Relaxed structures: AgZn2InS4

In AgZn2InS4, every S atom was replaced by O or Se. Each began in the structure of AgZn2InS4, and the atoms and the lattice relaxed within its symmetry.

AgZn2InS4 (I-42m), relaxed in AM05 (VASP):
{"group": "I-42m", "cell": {"a": 5.56, "c": 11.181}, "sites": [["Ag", "2a", 0, 0, 0], ["In", "2b", 0, 0, 0.5], ["S", "8i", 0.2481, 0.2481, 0.6355], ["Zn", "4d", 0, 0.5, 0.25]]}

AgZn2InS4 (I-42m), relaxed in r2SCAN+rVV10 (our DFT code):
{"group": "I-42m", "cell": {"a": 5.56, "c": 11.2}, "sites": [["Ag", "2a", 0, 0, 0], ["In", "2b", 0, 0, 0.5], ["S", "8i", 0.2461, 0.2461, 0.6364], ["Zn", "4d", 0, 0.5, 0.25]]}

AgZn2InS4 (I-42m), relaxed in TM (VASP):
{"group": "I-42m", "cell": {"a": 5.562, "c": 11.215}, "sites": [["Ag", "2a", 0, 0, 0], ["In", "2b", 0, 0, 0.5], ["S", "8i", 0.2462, 0.2462, 0.6366], ["Zn", "4d", 0, 0.5, 0.25]]}

AgZn2InS4 (I-42m), relaxed in HISS (our DFT code):
{"group": "I-42m", "cell": {"a": 5.592, "c": 11.178}, "sites": [["Ag", "2a", 0, 0, 0], ["In", "2b", 0, 0, 0.5], ["S", "8i", 0.243, 0.243, 0.6358], ["Zn", "4d", 0, 0.5, 0.25]]}

AgZn2InS4 (I-42m), relaxed in PBEsol+D3(BJ) (SIESTA):
{"group": "I-42m", "cell": {"a": 5.521, "c": 11.128}, "sites": [["Ag", "2a", 0, 0, 0], ["In", "2b", 0, 0, 0.5], ["S", "8i", 0.2497, 0.2497, 0.6355], ["Zn", "4d", 0, 0.5, 0.25]]}

AgZn2InO4 (I-42m), relaxed in PBEsol (our DFT code):
{"group": "I-42m", "cell": {"a": 4.728, "c": 9.769}, "sites": [["Ag", "2a", 0, 0, 0], ["In", "2b", 0, 0, 0.5], ["O", "8i", 0.2285, 0.2285, 0.6431], ["Zn", "4d", 0, 0.5, 0.25]]}

AgZn2InO4 (I-42m), relaxed in AM05 (VASP):
{"group": "I-42m", "cell": {"a": 4.749, "c": 9.773}, "sites": [["Ag", "2a", 0, 0, 0], ["In", "2b", 0, 0, 0.5], ["O", "8i", 0.2284, 0.2284, 0.6427], ["Zn", "4d", 0, 0.5, 0.25]]}

AgZn2InO4 (I-42m), relaxed in r2SCAN+rVV10 (our DFT code):
{"group": "I-42m", "cell": {"a": 4.733, "c": 9.727}, "sites": [["Ag", "2a", 0, 0, 0], ["In", "2b", 0, 0, 0.5], ["O", "8i", 0.2268, 0.2268, 0.6436], ["Zn", "4d", 0, 0.5, 0.25]]}

AgZn2InO4 (I-42m), relaxed in TM (VASP):
{"group": "I-42m", "cell": {"a": 4.764, "c": 9.801}, "sites": [["Ag", "2a", 0, 0, 0], ["In", "2b", 0, 0, 0.5], ["O", "8i", 0.2276, 0.2276, 0.6435], ["Zn", "4d", 0, 0.5, 0.25]]}

AgZn2InO4 (I-42m), relaxed in HSE06 (our DFT code):
{"group": "I-42m", "cell": {"a": 4.792, "c": 9.68}, "sites": [["Ag", "2a", 0, 0, 0], ["In", "2b", 0, 0, 0.5], ["O", "8i", 0.2252, 0.2252, 0.6426], ["Zn", "4d", 0, 0.5, 0.25]]}

AgZn2InO4 (I-42m), relaxed in HISS (our DFT code):
{"group": "I-42m", "cell": {"a": 4.765, "c": 9.606}, "sites": [["Ag", "2a", 0, 0, 0], ["In", "2b", 0, 0, 0.5], ["O", "8i", 0.2248, 0.2248, 0.6425], ["Zn", "4d", 0, 0.5, 0.25]]}

AgZn2InO4 (I-42m), relaxed in PBEsol+D3(BJ) (SIESTA):
{"group": "I-42m", "cell": {"a": 4.703, "c": 9.79}, "sites": [["Ag", "2a", 0, 0, 0], ["In", "2b", 0, 0, 0.5], ["O", "8i", 0.2308, 0.2308, 0.6432], ["Zn", "4d", 0, 0.5, 0.25]]}

AgZn2InSe4 (I-42m), relaxed in AM05 (VASP):
{"group": "I-42m", "cell": {"a": 5.842, "c": 11.713}, "sites": [["Ag", "2a", 0, 0, 0], ["In", "2b", 0, 0, 0.5], ["Se", "8i", 0.2496, 0.2496, 0.1346], ["Zn", "4d", 0, 0.5, 0.25]]}

AgZn2InSe4 (I-42m), relaxed in r2SCAN+rVV10 (our DFT code):
{"group": "I-42m", "cell": {"a": 5.833, "c": 11.704}, "sites": [["Ag", "2a", 0, 0, 0], ["In", "2b", 0, 0, 0.5], ["Se", "8i", 0.2484, 0.2484, 0.6353], ["Zn", "4d", 0, 0.5, 0.25]]}

AgZn2InSe4 (I-42m), relaxed in TM (VASP):
{"group": "I-42m", "cell": {"a": 5.821, "c": 11.727}, "sites": [["Ag", "2a", 0, 0, 0], ["In", "2b", 0, 0, 0.5], ["Se", "8i", 0.2489, 0.2489, 0.6355], ["Zn", "4d", 0, 0.5, 0.25]]}

AgZn2InSe4 (I-42m), relaxed in HISS (our DFT code):
{"group": "I-42m", "cell": {"a": 5.863, "c": 11.692}, "sites": [["Ag", "2a", 0, 0, 0], ["In", "2b", 0, 0, 0.5], ["Se", "8i", 0.2456, 0.2456, 0.6348], ["Zn", "4d", 0, 0.5, 0.25]]}

AgZn2InSe4 (I-42m), relaxed in PBEsol+D3(BJ) (SIESTA):
{"group": "I-42m", "cell": {"a": 5.813, "c": 11.645}, "sites": [["Ag", "2a", 0, 0, 0], ["In", "2b", 0, 0, 0.5], ["Se", "8i", 0.2491, 0.2491, 0.1348], ["Zn", "4d", 0, 0.5, 0.25]]}

AgZn2InSe4 (I-42m), held on the lattice of AgZn2InS4, relaxed in r2SCAN (our DFT code):
{"group": "I-42m", "cell": {"a": 5.587, "c": 11.238}, "sites": [["Ag", "2a", 0, 0, 0], ["In", "2b", 0, 0, 0.5], ["Se", "8i", 0.2495, 0.2495, 0.1361], ["Zn", "4d", 0, 0.5, 0.25]]}

AgZn2InSe4 (I-42m), held on the lattice of AgZn2InS4, relaxed in PBEsol (our DFT code):
{"group": "I-42m", "cell": {"a": 5.539, "c": 11.158}, "sites": [["Ag", "2a", 0, 0, 0], ["In", "2b", 0, 0, 0.5], ["Se", "8i", 0.2475, 0.2475, 0.1359], ["Zn", "4d", 0, 0.5, 0.25]]}

AgZn2InSe4 (I-42m), held on the lattice of AgZn2InS4, relaxed in AM05 (VASP):
{"group": "I-42m", "cell": {"a": 5.559, "c": 11.182}, "sites": [["Ag", "2a", 0, 0, 0], ["In", "2b", 0, 0, 0.5], ["Se", "8i", 0.2477, 0.2477, 0.1356], ["Zn", "4d", 0, 0.5, 0.25]]}

AgZn2InSe4 (I-42m), held on the lattice of AgZn2InS4, relaxed in r2SCAN+rVV10 (our DFT code):
{"group": "I-42m", "cell": {"a": 5.56, "c": 11.2}, "sites": [["Ag", "2a", 0, 0, 0], ["In", "2b", 0, 0, 0.5], ["Se", "8i", 0.2492, 0.2492, 0.1362], ["Zn", "4d", 0, 0.5, 0.25]]}

AgZn2InSe4 (I-42m), held on the lattice of AgZn2InS4, relaxed in TM (VASP):
{"group": "I-42m", "cell": {"a": 5.562, "c": 11.215}, "sites": [["Ag", "2a", 0, 0, 0], ["In", "2b", 0, 0, 0.5], ["Se", "8i", 0.2489, 0.2489, 0.1362], ["Zn", "4d", 0, 0.5, 0.25]]}

AgZn2InSe4 (I-42m), held on the lattice of AgZn2InS4, relaxed in HSE06 (our DFT code):
{"group": "I-42m", "cell": {"a": 5.624, "c": 11.242}, "sites": [["Ag", "2a", 0, 0, 0], ["In", "2b", 0, 0, 0.5], ["Se", "8i", 0.2497, 0.2497, 0.6354], ["Zn", "4d", 0, 0.5, 0.25]]}

AgZn2InSe4 (I-42m), held on the lattice of AgZn2InS4, relaxed in HISS (our DFT code):
{"group": "I-42m", "cell": {"a": 5.592, "c": 11.178}, "sites": [["Ag", "2a", 0, 0, 0], ["In", "2b", 0, 0, 0.5], ["Se", "8i", 0.2488, 0.2488, 0.6355], ["Zn", "4d", 0, 0.5, 0.25]]}

AgZn2InSe4 (I-42m), held on the lattice of AgZn2InS4, relaxed in PBEsol+D3(BJ) (SIESTA):
{"group": "I-42m", "cell": {"a": 5.521, "c": 11.128}, "sites": [["Ag", "2a", 0, 0, 0], ["In", "2b", 0, 0, 0.5], ["Se", "8i", 0.2477, 0.2477, 0.1357], ["Zn", "4d", 0, 0.5, 0.25]]}
